Relaxed surfaces of PtGa3 (Cmcm)

Miller indices refer to the conventional cell with roughly a = 4.2 Å, b = 15.4 Å, c = 4.2 Å. A slab's termination, or an adsorbate's site, needn't be the most stable one. Unless it was free, the lattice is the bulk crystal's, which may come from another functional.

A (010) slab (24 Ga and 8 Pt atoms), relaxed in r2SCAN:
32
Lattice="6.0571 0 0 -0.0729 6.0566 0 0 0 27.7556" pbc="T T F"
Ga 1.627 1.81 7.317
Ga 4.637 2.988 7.317
Ga 2.777 4.827 7.335
Ga 5.771 6.004 7.311
Pt 3.739 0.884 8.366
Pt 0.675 3.909 8.363
Ga 2.239 2.418 9.942
Ga 5.186 5.394 9.942
Ga 5.222 2.411 9.999
Ga 2.124 5.471 9.995
Pt 0.689 0.905 11.475
Pt 3.69 3.933 11.488
Ga 1.936 2.673 12.738
Ga 4.916 5.71 12.744
Ga 5.214 2.424 12.885
Ga 2.133 5.452 12.884
Ga 3.835 0.607 14.836
Ga 0.786 3.635 14.837
Ga 1.055 0.357 14.982
Ga 4.059 3.377 14.976
Pt 2.302 2.125 16.246
Pt 5.285 5.154 16.232
Ga 3.826 0.62 17.721
Ga 0.794 3.616 17.726
Ga 0.752 0.612 17.778
Ga 3.789 3.693 17.779
Pt 5.309 2.146 19.355
Pt 2.244 5.178 19.358
Ga 4.411 0.042 20.404
Ga 1.365 1.221 20.403
Ga 3.204 3.083 20.409
Ga 0.141 4.26 20.386

A (130) slab (24 Ga and 8 Pt atoms), relaxed in r2SCAN with the first 16 atoms held:
32
Lattice="4.2572 0 0 0 10.0039 0 0 0 26.0672" pbc="T T F"
Ga 3.193 6.34 10.399
Ga 1.064 9.809 10.513
Ga 3.193 3.513 10.828
Pt 1.064 7.366 11.268
Pt 3.193 0.985 11.511
Ga 1.064 4.838 11.95
Ga 3.193 8.546 12.266
Ga 1.064 2.011 12.38
Ga 3.193 3.556 13.688
Ga 1.064 7.025 13.801
Ga 3.193 0.729 14.117
Pt 1.064 4.583 14.556
Pt 3.193 8.205 14.8
Ga 1.064 2.054 15.239
Ga 3.193 5.762 15.555
Ga 1.064 9.231 15.668
Ga 3.193 8.867 7.134
Ga 3.193 6.258 7.552
Ga 1.064 2.347 7.674
Ga 1.064 4.912 7.997
Pt 1.064 9.909 7.992
Pt 3.193 3.654 8.258
Ga 1.064 7.497 8.711
Ga 3.193 1.144 8.949
Ga 1.064 4.423 17.119
Ga 3.193 8.074 17.356
Pt 1.064 1.914 17.81
Ga 3.193 0.655 18.07
Pt 3.193 5.662 18.075
Ga 3.193 3.221 18.393
Ga 1.064 9.313 18.515
Ga 1.064 6.705 18.933

A (150) slab (30 Ga and 10 Pt atoms), relaxed in r2SCAN with the first 16 atoms held:
40
Lattice="4.2572 0 0 0 13.2037 0 0 0 27.519" pbc="T T F"
Pt 3.193 5.667 11.837
Ga 3.193 8.286 11.805
Ga 3.193 3.113 11.959
Ga 3.193 11.131 12.094
Ga 1.064 6.445 12.934
Ga 1.064 1.258 13.068
Ga 1.064 9.29 13.222
Pt 1.064 11.908 13.191
Pt 3.193 2.152 14.328
Ga 3.193 4.771 14.297
Ga 3.193 12.802 14.451
Ga 3.193 7.616 14.585
Ga 1.064 2.93 15.425
Ga 1.064 10.947 15.56
Ga 1.064 5.775 15.714
Pt 1.064 8.393 15.682
Ga 3.193 4.629 7.397
Ga 1.064 3.022 8.321
Pt 1.064 5.576 8.28
Ga 1.064 8.058 8.425
Ga 3.193 11.96 9.344
Ga 3.193 1.386 9.378
Pt 3.193 9.201 9.397
Ga 1.064 10.497 9.387
Ga 3.193 6.611 9.463
Pt 1.064 2.156 10.686
Ga 1.064 4.708 10.664
Ga 1.064 12.828 10.807
Ga 3.193 1.232 16.712
Pt 3.193 11.904 16.833
Ga 3.193 9.352 16.855
Ga 3.193 3.563 18.132
Pt 1.064 4.86 18.122
Ga 1.064 7.449 18.056
Ga 1.064 12.674 18.141
Ga 1.064 2.101 18.175
Ga 3.193 6.002 19.093
Pt 3.193 8.484 19.239
Ga 3.193 11.038 19.198
Ga 1.064 9.431 20.122
